Relaxed surfaces of TaV2 (Fd-3m)

Miller indices refer to the conventional cell with roughly a = 7.1 Å. A slab's termination, or an adsorbate's site, needn't be the most stable one. Unless it was free, the lattice is the bulk crystal's, which may come from another functional.

A (311) slab (20 Ta and 40 V atoms), relaxed in r2SCAN+rVV10:
60
Lattice="8.6724 0 0 2.8908 9.5878 0 0 0 25.575" pbc="T T F"
V 5.265 4.932 7.62
Ta 7.88 1.46 8.441
V 7.092 4.4 8.424
Ta 9.347 6.402 8.429
V 2.112 1.774 8.535
V 2.959 4.421 8.532
V 3.677 6.702 8.51
V 8.531 9.172 8.481
V 4.485 9.319 8.537
Ta 5.11 2.431 8.955
Ta 6.529 7.123 8.953
V 9.366 3.699 9.537
V 10.84 8.506 9.55
Ta 3.656 0.208 10.402
Ta 5.073 5.01 10.435
V 2.886 3.049 10.582
V 4.345 7.848 10.598
V 6.505 0.641 10.653
V 7.236 3.06 10.662
V 7.958 5.432 10.662
V 8.681 7.845 10.651
Ta 0.707 1.084 10.908
Ta 2.182 5.889 10.872
V 5.061 2.409 11.773
V 6.504 7.178 11.77
Ta 9.397 3.701 12.481
Ta 10.845 8.497 12.499
V 2.888 1.745 12.771
V 7.217 1.747 12.79
V 3.614 4.14 12.788
V 4.339 6.536 12.804
V 8.682 6.533 12.785
V 5.059 8.934 12.788
Ta 6.502 4.579 13.095
Ta 7.945 9.371 13.076
V 0.723 1.102 13.805
V 2.166 5.871 13.802
Ta 5.045 2.392 14.703
Ta 6.52 7.196 14.667
V 7.219 0.436 14.924
V 7.942 2.848 14.913
V 8.663 5.22 14.913
V 9.395 7.639 14.922
V 2.882 0.432 14.977
V 4.341 5.232 14.993
Ta 2.154 3.27 15.14
Ta 3.571 8.073 15.173
V 6.533 4.581 16.038
V 7.951 9.362 16.025
Ta 0.698 1.157 16.622
Ta 2.117 5.849 16.62
V 4.268 3.859 17.043
V 5.115 6.507 17.04
V 5.633 8.549 17.038
V 3.55 1.578 17.065
Ta 6.553 1.878 17.146
Ta 8.02 6.82 17.134
V 10.259 8.696 17.094
V 8.807 3.88 17.151
V 1.962 3.348 17.955

A (311) slab (10 Ta and 20 V atoms), relaxed in r2SCAN+rVV10 with the first 11 atoms held:
30
Lattice="5.007 0 0 -2.5035 8.3032 0 0 0 24.7744" pbc="T T F"
V -1.252 7.926 10.919
Ta 3.755 3.397 11.72
V 1.252 1.887 11.987
V 0 6.039 11.987
V 2.504 6.039 11.987
Ta 3.755 0.377 12.254
V 1.252 4.152 13.054
Ta -1.252 7.926 13.855
V 0 2.265 14.122
V 2.504 2.265 14.122
V 1.252 6.416 14.122
V 3.755 1.005 7.688
Ta 1.252 2.558 7.669
V 0.278 5.319 7.73
V 2.226 5.319 7.73
Ta -1.252 8.003 8.209
V 3.755 3.382 8.714
Ta 1.252 7.222 9.611
V -1.252 5.652 9.755
V -0.02 1.528 9.872
V 2.524 1.528 9.872
Ta 1.252 4.137 10.128
Ta -1.252 4.913 14.366
V 3.755 0.399 15.199
Ta 1.252 4.143 15.881
V -0.096 6.781 16.246
V 2.6 6.781 16.246
Ta 1.252 1.166 16.342
V 3.755 2.8 16.355
V -1.252 4.65 17.178

A (111) slab (8 Ta and 16 V atoms), relaxed in r2SCAN+rVV10 with the first 8 atoms held:
24
Lattice="5.007 0 0 -2.5035 4.3362 0 0 0 29.7198" pbc="T T F"
Ta 1.252 2.168 13.071
V -1.252 3.614 13.582
Ta 3.755 0.723 14.093
V 1.252 0.723 15.626
V 0 2.891 15.626
V 2.504 2.891 15.626
Ta 3.755 0.723 17.16
V 1.252 2.168 17.671
V 0.026 1.46 7.541
V 2.478 1.46 7.541
V 1.252 3.584 7.541
Ta -1.252 3.614 8.976
V 3.755 0.723 9.486
Ta 1.252 2.168 10.005
V 2.507 0.002 11.543
V 5.003 0.002 11.543
V 3.755 2.164 11.543
Ta -1.252 3.614 18.176
V -0.005 1.442 19.705
V 2.509 1.442 19.705
V 1.252 3.619 19.705
Ta -1.252 3.614 21.13
V 3.755 0.723 21.743
Ta 1.252 2.168 22.048

A (110) slab (10 Ta and 20 V atoms), relaxed in r2SCAN+rVV10 with the first 12 atoms held:
30
Lattice="5.007 0 0 0 7.081 0 0 0 26.1658" pbc="T T F"
V 3.755 1.77 11.205
V 1.252 5.311 11.205
Ta 1.252 0.885 12.457
V 0 3.541 12.457
V 2.504 3.541 12.457
Ta 3.755 6.196 12.457
V 3.755 1.77 13.709
V 1.252 5.311 13.709
V 0 0 14.961
V 2.504 0 14.961
Ta 1.252 2.655 14.961
Ta 3.755 4.426 14.961
V 0 3.541 7.454
V 2.504 3.541 7.454
Ta 1.252 0.905 7.633
Ta 3.755 6.176 7.633
V 3.755 1.761 8.649
V 1.252 5.32 8.649
Ta 1.252 2.668 9.917
Ta 3.755 4.413 9.917
V 0 0 9.97
V 2.504 0 9.97
V 3.755 1.789 16.265
V 1.252 5.292 16.265
Ta 1.252 0.905 17.361
Ta 3.755 6.176 17.361
V 0 3.541 17.517
V 2.504 3.541 17.517
V 3.755 1.513 18.601
V 1.252 5.568 18.601

A (100) slab (8 Ta and 16 V atoms), relaxed in r2SCAN+rVV10 with the first 9 atoms held:
24
Lattice="5.007 0 0 0 5.007 0 0 0 28.1769" pbc="T T F"
V 1.252 1.252 11.876
V 1.252 3.755 11.876
Ta 3.755 0 12.761
V 0 2.504 13.646
V 2.504 2.504 13.646
Ta 1.252 0 14.531
V 3.755 1.252 15.416
V 3.755 3.755 15.416
Ta 1.252 2.504 16.301
Ta 1.252 0 7.776
V 3.755 1.277 8.321
V 3.755 3.73 8.321
Ta 1.252 2.504 9.259
V 2.527 0 10.124
V 4.983 0 10.124
Ta 3.755 2.504 10.969
V 0.012 0 17.194
V 2.491 0 17.194
Ta 3.755 2.504 18.027
V 1.252 1.279 18.999
V 1.252 3.728 18.999
Ta 3.755 0 19.693
V 2.806 2.504 20.683
V 4.705 2.504 20.683

A (211) slab (32 Ta and 64 V atoms), relaxed in r2SCAN+rVV10:
96
Lattice="5.007 0 0 0 24.5294 0 0 0 26.4633" pbc="T T F"
V 2.537 2.266 7.629
V 4.974 2.266 7.629
V 3.755 0.053 8.13
V 1.252 6.054 8.143
V 1.252 18.296 8.175
Ta 3.755 19.777 8.341
Ta 3.755 4.697 8.412
Ta 3.755 7.604 8.379
V 3.755 12.509 8.352
Ta 3.755 16.95 8.408
V 2.593 22.495 8.832
V 4.918 22.495 8.832
V 2.593 10.282 8.898
V 4.917 10.282 8.898
Ta 1.252 0.515 9.541
V 1.252 20.411 9.537
V 3.755 2.064 9.613
V 1.252 8.184 9.601
V 3.755 14.207 9.552
Ta 1.252 3.653 9.67
Ta 1.252 12.74 9.735
Ta 1.252 15.888 9.705
V 0.013 6.178 10.396
V 2.49 6.178 10.396
V 0.013 18.39 10.396
V 2.49 18.39 10.396
V 1.252 22.496 10.95
V 1.252 10.218 11.049
Ta 3.755 20.952 11
Ta 3.755 24.02 10.986
V 3.755 4.121 11.139
Ta 3.755 8.712 11.077
Ta 3.755 11.74 11.102
V 3.755 16.325 11.069
V 0.003 2.035 11.762
V 2.5 2.035 11.762
V 2.507 14.291 11.793
V 5.004 14.291 11.793
V 1.252 24.506 12.446
Ta 1.252 4.62 12.521
Ta 1.252 7.695 12.542
Ta 1.252 16.861 12.513
V 3.755 18.409 12.524
Ta 1.252 19.955 12.469
V 3.755 6.168 12.553
V 1.252 12.239 12.558
V 0.004 22.492 13.179
V 2.5 22.492 13.179
V 2.507 10.213 13.285
V 5.003 10.213 13.285
Ta 3.755 0.481 13.921
V 1.252 2.008 13.911
Ta 3.755 3.556 13.942
V 1.252 14.296 13.939
V 3.755 20.467 13.905
V 3.755 8.2 14.018
Ta 3.755 12.751 13.995
Ta 3.755 15.845 13.95
V 2.507 6.142 14.702
V 5.004 6.142 14.702
V 0.003 18.415 14.67
V 2.5 18.415 14.67
V 1.252 4.055 15.325
V 1.252 16.381 15.395
Ta 1.252 20.966 15.362
V 3.755 22.488 15.414
Ta 1.252 23.994 15.386
Ta 1.252 8.686 15.477
V 3.755 10.21 15.514
Ta 1.252 11.754 15.464
V 2.517 1.998 16.067
V 4.994 1.998 16.067
V 2.517 14.315 16.067
V 4.994 14.315 16.067
Ta 3.755 19.966 16.729
Ta 3.755 4.523 16.794
Ta 3.755 16.817 16.758
V 1.252 6.113 16.85
Ta 3.755 7.662 16.922
V 3.755 12.295 16.926
V 1.252 18.498 16.911
V 3.755 24.521 16.862
V 0.089 10.211 17.632
V 2.414 10.211 17.632
V 0.09 22.424 17.565
V 2.414 22.424 17.565
Ta 1.252 0.573 18.084
Ta 1.252 3.48 18.051
Ta 1.252 12.929 18.122
Ta 1.252 15.755 18.055
V 1.252 20.197 18.111
V 3.755 2.122 18.32
V 1.252 8.124 18.334
V 3.755 14.409 18.288
V 0.033 5.911 18.834
V 2.47 5.911 18.834

A (331) slab (14 Ta and 28 V atoms), relaxed in r2SCAN+rVV10 with the first 15 atoms held:
42
Lattice="5.007 0 0 2.5035 10.9126 0 0 0 26.2715" pbc="T T F"
Ta 6.259 8.902 11.308
V 3.755 2.585 11.511
Ta 3.755 7.179 11.714
V 2.504 4.595 12.323
V 5.007 4.595 12.323
V 3.755 10.051 12.323
Ta 1.252 2.01 12.933
V 6.259 6.605 13.136
Ta 3.755 0.287 13.339
V 3.755 3.159 13.948
V 2.504 8.615 13.948
V 5.007 8.615 13.948
Ta 3.755 6.031 14.557
V 3.755 10.625 14.76
Ta 1.252 4.308 14.963
V 2.357 3.316 7.588
V 5.154 3.316 7.588
V 1.252 5.419 8.239
Ta 1.252 0.832 8.271
Ta 6.259 10.077 8.631
V 3.755 2.001 9.032
V 2.459 7.493 9.066
V 5.051 7.493 9.066
Ta 3.755 4.856 9.647
V 3.755 9.424 9.868
Ta 1.252 3.144 10.132
V 2.506 0.568 10.724
V 5.005 0.568 10.724
V 6.259 6.017 10.676
V 2.498 1.713 15.546
V 5.012 1.713 15.546
V 6.259 7.179 15.634
Ta 6.259 10.101 16.14
V 3.755 3.773 16.358
Ta 3.755 8.297 16.508
V 1.252 0.21 17.223
V 2.49 5.733 17.244
V 5.02 5.733 17.244
Ta 1.252 3.095 17.634
V 6.259 8.025 17.843
Ta 3.755 1.492 18.005
V 3.755 4.017 18.709

A (210) slab (28 Ta and 56 V atoms), relaxed in r2SCAN+rVV10:
84
Lattice="8.6724 0 0 -2.8908 12.9281 0 0 0 25.9836" pbc="T T F"
V -2.072 12.363 7.607
V 2.094 12.426 7.585
V -1.477 10.569 8.131
Ta 4.25 10.784 8.057
V 7.24 0.586 8.218
Ta 1.322 4.146 8.195
V 1.671 7.228 8.327
V 4.342 4.143 8.359
Ta 7.217 3.576 8.833
Ta 1.495 10.038 8.803
V 3.524 7.936 8.937
V 0.629 1.587 8.995
V 5.099 1.621 8.972
V -0.66 8.084 8.96
Ta 5.824 6.126 9.546
Ta 0.032 12.566 9.481
V 2.888 2.565 9.734
V -0.001 5.883 9.756
V 5.779 9.043 9.774
V 2.892 12.315 9.872
Ta 2.874 5.471 10.257
Ta 5.755 11.96 10.253
V 5.054 3.564 10.565
V -0.727 10.008 10.565
V 3.624 9.994 10.639
V 0.716 3.549 10.659
Ta 7.226 1.619 11.01
Ta 1.446 8.076 11.013
V 1.451 1.278 11.385
V 7.237 4.549 11.445
V 4.348 7.737 11.368
V 1.452 10.979 11.46
Ta 4.327 0.97 11.785
Ta -1.427 7.441 11.756
V 0.734 5.506 12.21
V 5.073 5.482 12.213
V -0.733 11.939 12.2
V 3.609 11.957 12.237
Ta 2.889 3.549 12.575
Ta 5.776 10.016 12.572
V 5.782 3.232 12.992
V 2.9 6.468 12.988
V 0 9.696 12.992
V 5.772 12.924 12.996
Ta 0.001 2.916 13.408
Ta 2.897 9.377 13.411
V 5.063 7.435 13.746
V 2.157 0.958 13.773
V 6.49 0.982 13.771
V 0.733 7.454 13.783
Ta 7.236 5.495 14.198
Ta 1.427 11.951 14.228
V 4.326 1.915 14.538
V -1.452 8.413 14.523
V 1.44 5.186 14.598
V 4.325 11.655 14.616
Ta 4.338 4.845 14.973
Ta -1.446 11.316 14.97
V 2.175 2.915 15.324
V 5.048 9.398 15.345
V 6.51 2.9 15.418
V 0.727 9.385 15.419
Ta 0.017 0.993 15.726
Ta 2.917 7.432 15.73
V 5.781 7.078 16.112
V 2.892 0.581 16.227
V 0.003 3.899 16.25
V 2.893 10.349 16.21
Ta 5.739 0.338 16.438
Ta -0.032 6.826 16.502
V 6.464 4.843 17.012
V 2.261 4.877 16.989
V 0.66 11.308 17.024
V 5.148 11.457 17.047
Ta 4.346 2.888 17.15
Ta -1.495 9.355 17.181
V 7.221 2.321 17.624
V -1.671 12.164 17.656
Ta 1.568 2.318 17.788
V 4.323 5.878 17.765
Ta 4.422 8.608 17.926
V 1.477 8.823 17.853
V 2.072 7.029 18.377
V 6.578 6.966 18.399
